Relaxed structures from a DFT study of these cases:
- an O vacancy with 2 N in place of 2 O beside it near the interface of amorphous HfO2 on amorphous In3GaZn2O8
- an O vacancy near the interface of amorphous HfO2 on amorphous In3GaZn2O8

They can include metastable forms and reference structures, such as a clean host or a free molecule. Learned potentials proposed many of the starting structures, and made any amorphous part.

A periodic cell (Ga10Hf40In30N2O157Zn20, charge +2), relaxed in r2SCAN:
259
Lattice="11 0 0 0 11 0 0 0 26.6804" pbc="T T T"
O 4.374 5.729 0.349
In 1.731 9.236 0.27
O 5.091 10.985 0.502
Ga 0.828 4.076 0.728
O 3.483 8.25 0.74
In 9.619 1.827 0.94
O 10.501 5.382 0.909
Zn 5.087 1.852 1.072
O 0.408 7.772 1.131
O 7.009 5.272 1.418
Zn 6.902 7.356 1.415
O 7.417 9.667 1.482
O 8.848 7.333 1.573
In 9.607 9.384 1.789
O 0.571 2.609 1.895
O 0.695 10.205 1.898
In 1.873 0.951 1.978
O 1.944 5.048 1.962
In 4.881 9.501 1.966
In 3.659 6.505 2.119
Zn 7.22 0.415 2.311
In 8.881 5.258 2.341
O 3.572 2.149 2.385
Ga 0.735 6.442 2.407
O 9.229 0.405 2.469
O 6.41 2.27 2.524
Zn 5.905 4.121 2.461
O 9.134 3.195 2.763
O 5.401 7.601 2.762
O 3.137 10.409 2.92
Zn 3.025 3.785 3.245
O 2.112 7.317 3.323
O 4.587 5.026 3.491
O 5.793 10.698 3.563
O 10.51 5.909 3.667
In 1.543 9.243 3.679
Zn 4.26 0.869 3.801
O 10.264 9.095 3.894
Zn 7.734 2.466 3.975
In 10.984 3.399 3.965
O 0.701 1.283 4.218
O 7.894 5.655 4.239
In 9.946 0.15 4.486
In 5.782 6.618 4.658
In 9.244 7.386 4.667
O 1.866 3.908 4.758
O 7.298 8.127 4.919
O 8.014 0.728 4.956
In 6.669 9.983 5.354
O 3.538 1.382 5.462
O 9.776 3.671 5.629
O 7.043 3.145 5.687
O 3.85 6.97 5.699
O 1.87 9.377 5.734
Ga 8.093 4.686 5.857
In 2.635 5.278 6.106
In 1.568 1.177 6.16
O 6.332 5.557 6.36
O 4.779 9.746 6.397
O 10.664 0.093 6.487
Ga 3.355 8.535 6.522
O 9.928 7.924 6.561
Ga 4.305 0.481 6.884
Zn 5.499 3.665 6.912
Zn 0.306 9.222 6.899
In 7.657 1.51 6.963
O 7.497 10.431 7.245
O 0.984 5.527 7.319
O 5.59 1.653 7.426
O 3.807 4.339 7.508
O 8.836 5.312 7.489
In 10.574 3.979 7.641
O 2.761 0.363 7.858
O 0.861 2.284 7.86
Ga 9.227 7.031 7.961
O 9.101 2.383 8.124
Zn 6.341 6.152 8.142
O 2.756 8.189 8.265
In 10.348 0.662 8.525
Zn 1.499 6.706 8.722
O 6.323 4.234 8.848
O 7.606 7.562 8.768
O 0.435 9.774 8.79
In 7.021 9.64 9.08
Zn 2.173 2.07 9.252
O 10.553 7.089 9.328
Zn 5.44 1.446 9.428
In 2.608 9.94 9.46
In 4.27 4.593 9.564
O 5.138 10.498 9.593
O 7.275 1.554 9.821
O 3.981 2.559 9.844
In 8.028 3.551 9.83
O 5.197 6.569 9.763
O 8.954 10.147 9.799
O 10.09 4.307 9.869
Ga 10.332 8.88 10.12
O 2.538 5.919 10.214
O 10.448 1.136 10.535
O 2.296 0.613 10.639
Ga 9.81 5.942 10.856
O 1.646 3.142 11.049
In 6.918 6.999 10.958
In 3.748 7.301 11.197
In 8.481 0.788 11.267
O 8.011 5.307 11.272
O 9.156 7.746 11.259
O 6.643 9.044 11.262
O 0.689 9.217 11.366
O 3.527 9.279 11.366
Ga 5.156 10.21 11.539
In 10.7 2.919 11.608
Zn 0.802 0.163 11.778
In 3.473 2 11.886
O 8.647 2.85 11.959
O 4.021 4.19 11.966
In 2.007 4.951 12.065
O 5.34 0.976 12.239
N 10.896 5.489 12.373
O 5.321 6.727 12.511
In 8.508 8.87 12.883
O 7.827 10.864 12.946
O 10.86 1.225 13.136
Zn 8.165 4.331 13.199
Ga 4.979 5.058 13.238
O 2.557 6.828 13.155
In 0.844 8.302 13.2
O 10.683 6.566 13.379
O 2.603 0.868 13.482
O 5.136 9.892 13.636
O 1.52 3.666 13.767
O 6.351 4.059 13.857
O 10.188 9.335 13.923
O 7.447 7.587 13.988
Zn 5.641 8.044 13.959
Hf 6.27 0.521 14.205
Zn 3.325 10.277 14.326
Zn 9.793 0.133 14.522
Hf 0.067 4.868 14.554
Hf 1.21 1.801 14.671
O 2.048 8.774 14.84
N 9.018 4.954 14.912
O 4.131 5.253 14.918
O 5.043 1.905 15.137
O 8.115 0.658 15.315
O 10.625 2.943 15.349
Hf 3.024 6.962 15.329
Zn 7.985 6.503 15.437
O 0.464 0.129 15.673
O 4.739 7.984 15.665
Hf 5.601 3.899 15.826
O 1.245 5.978 15.826
O 2.423 2.27 16.235
O 5.925 10.743 16.166
O 3.107 10.618 16.292
O 7.231 2.784 16.499
Hf 9.058 3.63 16.505
O 6.535 5.506 16.493
Hf 1.317 9.713 16.742
Hf 4.267 1.117 16.895
O 7.634 7.871 16.971
Hf 5.787 8.881 17.178
Hf 7.704 0.807 17.267
O 2.518 7.722 17.332
O 4.435 3.418 17.412
O 10.775 8.156 17.358
O 0.184 4.253 17.546
O 9.429 10.645 17.659
Hf 2.07 3.29 17.893
Hf 0.853 6.451 17.868
O 8.716 4.837 18.035
O 9.249 2.091 18.089
O 5.883 1.223 18.325
Hf 9.014 8.736 18.31
Hf 7.008 6.016 18.384
O 5.325 7.386 18.474
O 4.482 9.871 18.495
O 7.187 9.959 18.488
O 1.278 10.632 18.533
O 3.308 1.788 18.701
O 2.254 5.133 18.812
O 0.836 2.162 19.044
Hf 10.46 0.559 19.202
Hf 10.116 3.725 19.387
O 5.997 4.731 19.361
Hf 3.64 8.135 19.441
Hf 5.192 2.946 19.477
O 8.322 7.19 19.503
O 10.709 5.871 19.55
O 1.51 7.654 19.721
O 10.03 9.431 19.951
Hf 5.891 10.69 20.03
Hf 2.469 0.643 20.155
O 6.81 2.367 20.484
O 9.794 1.964 20.615
O 8.675 4.5 20.606
O 4.493 1.009 20.749
Hf 1.551 5.73 20.743
O 3.632 6.569 20.729
O 2.684 9.681 20.755
O 5.054 9.029 20.908
O 0.571 0.18 21.008
O 0.462 3.966 21.037
Hf 9.29 6.324 21.145
O 4.26 3.668 21.159
Hf 0.666 9.05 21.204
O 7.341 10.612 21.351
O 2.251 1.911 21.743
Hf 7.516 3.443 21.939
O 0.116 6.958 21.893
Hf 0.238 2.107 22.096
O 8.036 7.589 22.1
Hf 4.426 5.465 22.272
O 6.432 5.165 22.372
O 2.266 5.593 22.608
Hf 3.892 9.106 22.624
Hf 4.135 2.128 22.67
Hf 8.196 9.503 22.67
O 1.952 8.543 22.835
O 10.217 9.377 22.786
O 8.88 5.323 23.024
O 4.177 0.007 23.12
O 6.202 2.335 23.206
O 8.945 2.57 23.206
O 4.811 7.347 23.289
O 0.577 0.656 23.718
O 4.056 4.021 23.657
O 0.447 3.235 23.803
Hf 7.27 6.561 23.803
Hf 1.361 6.86 23.875
O 8.616 10.898 24.238
O 7.263 8.625 24.269
Hf 9.74 4.194 24.52
Hf 7.531 1.68 24.638
O 3.205 1.807 24.562
Hf 10.5 10.229 24.7
O 6.131 0.181 24.903
O 10.937 5.885 24.915
O 3.745 9.173 24.866
O 5.765 5.774 24.998
O 2.811 6.294 25.095
Hf 4.124 0.099 25.268
Hf 1.172 1.878 25.261
O 0.579 8.482 25.25
O 8.034 3.501 25.407
O 8.425 6.234 25.463
Hf 3.863 4.304 25.626
Hf 4.508 7.365 25.61
Hf 7.273 9.896 26.087
O 10.845 0.549 26.198
O 10.588 3.113 26.181
O 9.279 9.138 26.218
O 2.166 3.489 26.279
Zn 6.769 4.644 26.298
O 5.301 3.132 26.355
Hf 10.028 7.1 26.362
O 2.387 0.288 26.51
O 7.933 0.969 26.611
O 6.051 8.281 26.574

A periodic cell (Ga10Hf40In30N2O157Zn20, charge +2), relaxed in r2SCAN:
259
Lattice="11 0 0 0 11 0 0 0 26.6804" pbc="T T T"
O 4.368 5.758 0.336
In 1.728 9.258 0.271
O 5.089 0.005 0.499
Ga 0.825 4.093 0.734
O 3.485 8.276 0.728
In 9.617 1.842 0.942
O 10.495 5.398 0.896
Zn 5.08 1.868 1.086
O 0.407 7.787 1.118
O 7.017 5.291 1.406
Zn 6.898 7.373 1.414
O 7.412 9.69 1.481
O 8.845 7.351 1.562
In 9.607 9.4 1.785
O 0.577 2.62 1.899
O 0.694 10.223 1.896
In 1.879 0.966 1.979
O 1.942 5.07 1.958
In 4.877 9.521 1.968
In 3.657 6.525 2.112
Zn 7.217 0.423 2.337
In 8.886 5.266 2.337
O 3.576 2.163 2.417
Zn 5.917 4.13 2.443
Ga 0.737 6.465 2.406
O 9.23 0.418 2.467
O 6.43 2.284 2.507
O 9.147 3.205 2.762
O 5.396 7.619 2.755
O 3.131 10.422 2.924
Zn 3.03 3.814 3.264
O 2.113 7.351 3.305
O 4.601 5.038 3.464
O 5.778 10.714 3.573
O 10.504 5.933 3.656
In 1.533 9.265 3.692
Zn 4.235 0.869 3.837
O 10.259 9.1 3.885
Zn 7.746 2.475 3.966
In 0.001 3.387 3.979
O 0.701 1.275 4.246
O 7.891 5.642 4.236
In 9.939 0.147 4.489
In 5.77 6.61 4.652
In 9.232 7.39 4.652
O 1.861 3.968 4.758
O 8.005 0.726 4.941
O 7.285 8.123 4.898
In 6.663 9.976 5.356
O 3.504 1.331 5.511
O 9.782 3.66 5.63
O 7.039 3.132 5.68
O 3.835 6.948 5.682
O 1.859 9.389 5.756
Ga 8.092 4.676 5.857
In 1.549 1.07 6.206
In 2.614 5.279 6.182
O 6.325 5.545 6.35
O 4.785 9.716 6.397
O 10.637 0.034 6.496
O 9.911 7.89 6.55
Ga 3.353 8.509 6.521
Ga 4.285 0.429 6.925
Zn 5.496 3.626 6.877
Zn 0.292 9.167 6.937
In 7.656 1.498 6.95
O 7.537 10.418 7.234
O 5.591 1.599 7.425
O 1.008 5.508 7.442
O 3.823 4.274 7.5
O 8.815 5.262 7.5
In 10.595 3.951 7.644
O 2.769 0.273 7.943
O 0.853 2.214 7.884
Ga 9.185 6.996 7.941
O 9.098 2.366 8.117
Zn 6.297 6.122 8.131
O 2.783 8.124 8.242
In 10.302 0.608 8.531
O 7.564 7.548 8.74
O 6.315 4.178 8.828
O 0.402 9.769 8.83
Zn 1.474 6.715 8.913
In 7.087 9.626 9.075
Zn 2.162 1.911 9.281
O 10.449 7.003 9.293
Zn 5.449 1.351 9.419
In 2.549 9.769 9.545
In 4.293 4.48 9.559
O 5.207 10.402 9.655
O 7.286 1.493 9.795
In 8.019 3.513 9.816
O 5.25 6.518 9.79
O 3.975 2.434 9.861
O 10.107 4.256 9.873
O 8.993 10.073 9.857
O 2.667 5.747 10.207
Ga 10.466 8.785 10.225
O 10.431 1.153 10.517
O 2.246 0.456 10.724
O 1.297 8.174 10.719
Ga 9.83 5.895 10.844
In 6.982 6.991 10.922
O 1.676 3.036 11.091
In 3.805 7.236 11.162
In 8.482 0.75 11.251
O 8.02 5.25 11.256
O 9.143 7.638 11.262
O 6.775 9.054 11.382
In 10.681 2.949 11.546
O 3.633 9.216 11.525
Ga 5.239 10.163 11.594
Zn 0.708 0.22 11.818
In 3.509 1.93 11.895
O 8.62 2.817 11.943
O 4.098 4.107 11.998
In 2.074 4.858 12.057
O 5.428 0.957 12.262
O 10.657 9.606 12.276
N 10.97 5.502 12.365
O 5.484 6.716 12.559
In 1.194 8.22 12.79
In 8.65 8.956 12.758
O 10.869 1.425 13.127
O 2.74 6.705 13.122
O 8.064 10.947 13.094
Zn 8.158 4.295 13.179
Ga 5.015 5.051 13.252
O 10.864 6.635 13.349
O 2.642 0.874 13.51
O 5.221 9.913 13.685
O 1.577 3.681 13.831
O 6.369 4.03 13.91
Zn 5.806 8.066 13.961
Hf 6.276 0.58 14.238
O 7.686 8.014 14.243
Zn 3.356 10.222 14.263
Zn 9.672 0.592 14.419
Hf 0.093 4.895 14.532
Hf 1.252 1.814 14.672
O 2.014 8.739 14.668
N 9.038 4.991 14.869
O 4.156 5.261 14.935
O 5.043 1.92 15.194
Hf 3.046 6.976 15.285
O 0.337 0.013 15.444
O 8.063 0.883 15.364
O 10.617 2.937 15.354
Zn 8.022 6.55 15.402
O 4.766 8 15.623
O 1.274 5.985 15.816
Hf 5.589 3.937 15.871
O 3.061 10.613 16.21
O 5.942 10.774 16.187
O 2.391 2.225 16.279
Hf 9.057 3.68 16.5
O 6.556 5.572 16.453
O 7.202 2.888 16.633
Hf 1.276 9.723 16.665
Hf 4.227 1.084 16.918
O 7.617 7.893 17.022
Hf 5.787 8.906 17.157
Hf 7.671 0.888 17.322
O 2.47 7.811 17.256
O 10.736 8.192 17.311
O 4.366 3.48 17.423
O 0.189 4.285 17.532
O 9.393 10.704 17.653
Hf 0.844 6.495 17.839
Hf 2.085 3.336 17.894
O 8.742 4.918 18.003
O 9.263 2.151 18.091
O 5.854 1.26 18.341
Hf 8.996 8.79 18.315
Hf 7.023 6.07 18.359
O 4.455 9.939 18.45
O 1.238 10.69 18.43
O 5.296 7.431 18.459
O 7.169 10.001 18.508
O 3.308 1.814 18.702
O 2.248 5.197 18.793
O 0.853 2.212 19.06
Hf 10.46 0.605 19.181
O 5.992 4.774 19.312
Hf 10.127 3.772 19.381
Hf 3.627 8.192 19.426
Hf 5.185 2.999 19.472
O 10.709 5.915 19.534
O 8.319 7.236 19.512
O 1.503 7.704 19.686
O 10.03 9.482 19.937
Hf 5.875 10.729 20.034
Hf 2.456 0.697 20.156
O 6.805 2.416 20.475
O 9.792 2.01 20.607
O 8.662 4.538 20.576
Hf 1.546 5.783 20.726
O 3.618 6.626 20.723
O 2.662 9.73 20.729
O 4.479 1.05 20.756
O 5.027 9.067 20.88
O 0.564 0.22 20.983
O 0.456 4.018 21.035
O 4.248 3.712 21.145
Hf 9.288 6.354 21.136
Hf 0.657 9.09 21.195
O 7.312 10.645 21.367
O 2.242 1.952 21.746
Hf 7.524 3.481 21.936
O 0.115 7.003 21.874
Hf 0.225 2.149 22.096
O 8.04 7.616 22.1
Hf 4.416 5.506 22.263
O 6.425 5.196 22.358
O 2.26 5.632 22.594
Hf 3.884 9.137 22.62
Hf 4.134 2.163 22.668
Hf 8.189 9.531 22.67
O 1.95 8.58 22.82
O 10.213 9.413 22.773
O 8.873 5.333 23.005
O 4.169 0.038 23.115
O 6.203 2.368 23.194
O 8.951 2.595 23.2
O 4.813 7.384 23.273
O 4.053 4.058 23.648
O 0.569 0.69 23.707
O 0.444 3.271 23.803
Hf 7.268 6.584 23.796
Hf 1.36 6.893 23.869
O 8.616 10.922 24.23
O 7.263 8.649 24.266
Hf 9.733 4.226 24.525
Hf 7.532 1.701 24.628
O 3.205 1.84 24.558
Hf 10.5 10.255 24.694
O 6.128 0.207 24.897
O 10.937 5.916 24.902
O 3.746 9.201 24.854
O 5.763 5.802 24.988
O 2.81 6.326 25.081
O 0.581 8.513 25.241
Hf 4.122 0.128 25.265
Hf 1.167 1.906 25.256
O 8.022 3.525 25.395
O 8.433 6.242 25.443
Hf 3.855 4.33 25.62
Hf 4.508 7.394 25.607
Hf 7.271 9.923 26.088
O 10.848 0.57 26.191
O 10.581 3.131 26.18
O 9.277 9.16 26.21
O 2.158 3.517 26.274
Zn 6.758 4.663 26.29
O 5.282 3.158 26.367
Hf 10.025 7.122 26.358
O 2.388 0.316 26.508
O 7.939 0.989 26.595
O 6.055 8.301 26.567

A periodic cell (Ga10Hf40In30N2O157Zn20), relaxed in r2SCAN:
259
Lattice="11 0 0 0 11 0 0 0 26.6804" pbc="T T T"
O 4.366 5.737 0.329
In 1.727 9.245 0.275
O 5.076 10.995 0.503
Ga 0.829 4.077 0.741
O 3.482 8.256 0.719
In 9.613 1.829 0.947
O 10.501 5.386 0.906
Zn 5.071 1.857 1.094
O 0.404 7.774 1.119
O 7.007 5.279 1.409
Zn 6.892 7.363 1.418
O 8.841 7.335 1.546
O 7.415 9.671 1.477
In 9.602 9.384 1.792
O 0.574 2.605 1.904
O 0.688 10.206 1.898
In 1.867 0.95 2.002
O 1.936 5.05 1.972
In 4.862 9.503 1.961
In 3.652 6.5 2.105
Zn 7.219 0.402 2.341
In 8.879 5.266 2.339
O 3.566 2.15 2.421
Ga 0.728 6.45 2.409
O 9.231 0.407 2.478
O 6.434 2.266 2.501
Zn 5.928 4.113 2.464
O 9.139 3.199 2.744
O 5.384 7.602 2.751
O 3.118 10.4 2.925
Zn 3.025 3.792 3.299
O 2.11 7.341 3.285
O 4.593 5.017 3.458
O 5.767 10.696 3.555
O 10.49 5.933 3.664
In 1.519 9.246 3.706
Zn 4.225 0.844 3.843
O 10.243 9.082 3.88
Zn 7.758 2.451 3.967
In 10.983 3.371 3.982
O 0.689 1.264 4.245
O 7.862 5.633 4.215
In 9.934 0.122 4.52
In 5.746 6.592 4.664
In 9.225 7.375 4.695
O 1.839 3.952 4.778
O 7.989 0.693 4.933
O 7.267 8.104 4.88
In 6.627 9.949 5.351
O 3.48 1.353 5.488
O 9.745 3.628 5.613
O 7.01 3.113 5.652
O 3.81 6.925 5.665
Ga 8.051 4.665 5.834
O 1.829 9.314 5.754
In 1.521 1.176 6.233
In 2.577 5.276 6.22
O 4.725 9.723 6.336
O 6.288 5.525 6.36
O 10.643 0.064 6.515
Ga 3.334 8.482 6.521
O 9.883 7.985 6.557
Ga 4.239 0.429 6.912
In 7.608 1.464 6.945
Zn 5.473 3.613 6.87
Zn 0.308 9.204 6.989
O 7.441 10.391 7.228
O 5.55 1.595 7.41
O 8.821 5.372 7.37
O 3.797 4.249 7.495
O 0.967 5.543 7.451
In 10.521 3.985 7.658
O 2.705 0.306 7.891
O 0.83 2.28 7.912
Ga 9.145 7.08 7.943
O 9.039 2.341 8.08
Zn 6.354 6.095 8.17
O 2.804 8.11 8.251
In 10.268 0.618 8.566
O 7.533 7.577 8.745
O 6.325 4.128 8.799
O 0.449 9.798 8.866
Zn 1.429 6.731 8.959
In 7.02 9.675 9.113
Zn 2.114 1.965 9.347
O 10.405 7.062 9.291
Zn 5.415 1.335 9.418
In 4.308 4.484 9.55
In 2.59 9.801 9.516
O 4.981 10.404 9.583
O 9.943 4.278 9.738
O 7.265 1.32 9.786
In 7.965 3.412 9.849
O 5.26 6.474 9.813
O 9.015 10.098 9.753
O 3.978 2.46 9.862
O 2.645 5.671 10.19
Ga 10.468 8.834 10.261
O 10.398 1.276 10.515
O 2.305 0.458 10.718
O 1.361 8.066 10.7
Ga 9.802 5.933 10.815
In 6.982 7.076 11.027
In 3.721 7.235 11.067
O 1.67 2.934 11.186
O 6.624 9.108 11.19
In 8.521 0.646 11.296
O 7.98 5.293 11.255
O 9.132 7.713 11.316
Ga 5.135 10.162 11.549
In 10.592 3.11 11.581
O 3.546 9.185 11.616
Zn 0.741 0.421 11.8
In 3.543 1.936 11.908
O 8.482 2.767 11.91
O 4.045 4.095 12.062
In 2 4.813 12.055
O 10.781 9.723 12.057
O 5.423 0.915 12.238
N 10.879 5.22 12.174
O 5.321 6.768 12.531
In 1.307 8.381 12.791
O 10.827 1.514 13.138
Zn 8.189 4.346 13.099
In 9.091 8.806 13.107
O 8.076 10.732 13.071
Ga 4.98 5.093 13.246
O 2.536 6.625 13.225
O 2.607 0.994 13.556
O 5.173 9.896 13.695
O 6.424 4.176 13.866
O 10.67 7.599 13.927
Zn 5.757 8.078 13.94
O 1.318 3.946 14.038
O 7.608 7.782 14.044
Hf 6.34 0.446 14.213
Hf 0.002 5.633 14.214
Zn 3.345 10.367 14.311
Zn 9.767 0.668 14.611
Hf 1.19 2.063 14.633
O 2.216 8.774 14.704
N 9.175 5.015 14.822
O 4.202 5.241 14.964
O 5.154 1.917 15.115
Hf 3.082 6.956 15.311
O 8.061 0.507 15.399
Zn 7.992 6.509 15.384
O 0.429 10.868 15.361
O 10.426 2.349 15.624
O 4.838 7.948 15.669
Hf 5.704 3.9 15.799
O 1.299 6.089 15.875
O 2.434 2.279 16.233
O 5.868 10.753 16.195
O 3.103 10.669 16.289
O 7.396 2.83 16.431
Hf 9.24 3.703 16.436
O 6.636 5.527 16.466
Hf 1.338 9.736 16.627
Hf 4.3 1.155 16.858
O 7.664 7.894 16.996
Hf 5.821 8.898 17.164
Hf 7.748 0.893 17.318
O 4.513 3.416 17.374
O 2.572 7.789 17.36
O 10.783 8.184 17.359
O 0.18 4.21 17.506
O 9.464 10.689 17.663
Hf 0.897 6.523 17.844
Hf 2.058 3.309 17.872
O 8.753 4.84 18.047
O 9.221 2.126 18.214
O 5.91 1.269 18.319
Hf 9.035 8.781 18.304
Hf 7.073 6.031 18.364
O 5.356 7.407 18.48
O 4.507 9.895 18.511
O 7.221 10.006 18.503
O 1.264 10.688 18.455
O 3.33 1.835 18.685
O 2.261 5.141 18.798
O 0.857 2.195 19.072
Hf 10.48 0.582 19.203
O 6.024 4.755 19.331
Hf 10.111 3.73 19.385
Hf 3.657 8.155 19.398
Hf 5.206 2.979 19.451
O 10.735 5.875 19.537
O 8.363 7.216 19.504
O 1.518 7.675 19.722
O 10.042 9.459 19.963
Hf 5.908 10.71 20.022
Hf 2.486 0.659 20.107
O 6.81 2.389 20.492
O 8.684 4.516 20.616
O 4.504 1.027 20.734
O 9.821 1.978 20.67
Hf 1.561 5.742 20.72
O 3.643 6.591 20.715
O 2.704 9.697 20.727
O 5.084 9.053 20.916
O 0.61 0.19 20.995
O 4.273 3.692 21.145
O 0.475 3.992 21.055
Hf 9.316 6.336 21.129
Hf 0.69 9.069 21.188
O 7.35 10.636 21.365
O 2.279 1.924 21.718
Hf 7.528 3.455 21.942
O 0.13 6.974 21.892
Hf 0.281 2.131 22.089
O 8.055 7.595 22.095
Hf 4.429 5.483 22.251
O 6.438 5.176 22.368
O 2.278 5.613 22.594
Hf 3.909 9.124 22.602
Hf 4.146 2.141 22.652
Hf 8.212 9.511 22.66
O 1.969 8.561 22.822
O 10.233 9.393 22.782
O 8.888 5.33 23.027
O 4.184 0.026 23.113
O 6.205 2.349 23.213
O 8.932 2.587 23.236
O 4.821 7.362 23.282
O 4.059 4.036 23.643
O 0.596 0.666 23.719
O 0.445 3.246 23.814
Hf 7.281 6.567 23.792
Hf 1.363 6.876 23.855
O 8.622 10.906 24.231
O 7.278 8.631 24.261
Hf 9.734 4.206 24.531
Hf 7.535 1.689 24.641
O 3.208 1.825 24.555
Hf 10.509 10.241 24.692
O 6.134 0.184 24.904
O 10.945 5.899 24.907
O 3.758 9.189 24.854
O 5.773 5.782 24.99
O 2.813 6.307 25.076
O 0.589 8.498 25.242
Hf 4.126 0.114 25.262
Hf 1.173 1.887 25.267
O 8.035 3.503 25.436
O 8.434 6.228 25.452
Hf 3.859 4.309 25.611
Hf 4.51 7.375 25.592
Hf 7.28 9.9 26.081
O 10.844 0.557 26.195
O 10.591 3.117 26.191
O 9.285 9.145 26.209
O 2.165 3.502 26.281
Zn 6.755 4.648 26.296
O 5.284 3.133 26.36
Hf 10.03 7.108 26.355
O 2.386 0.3 26.508
O 7.942 0.962 26.602
O 6.055 8.286 26.562
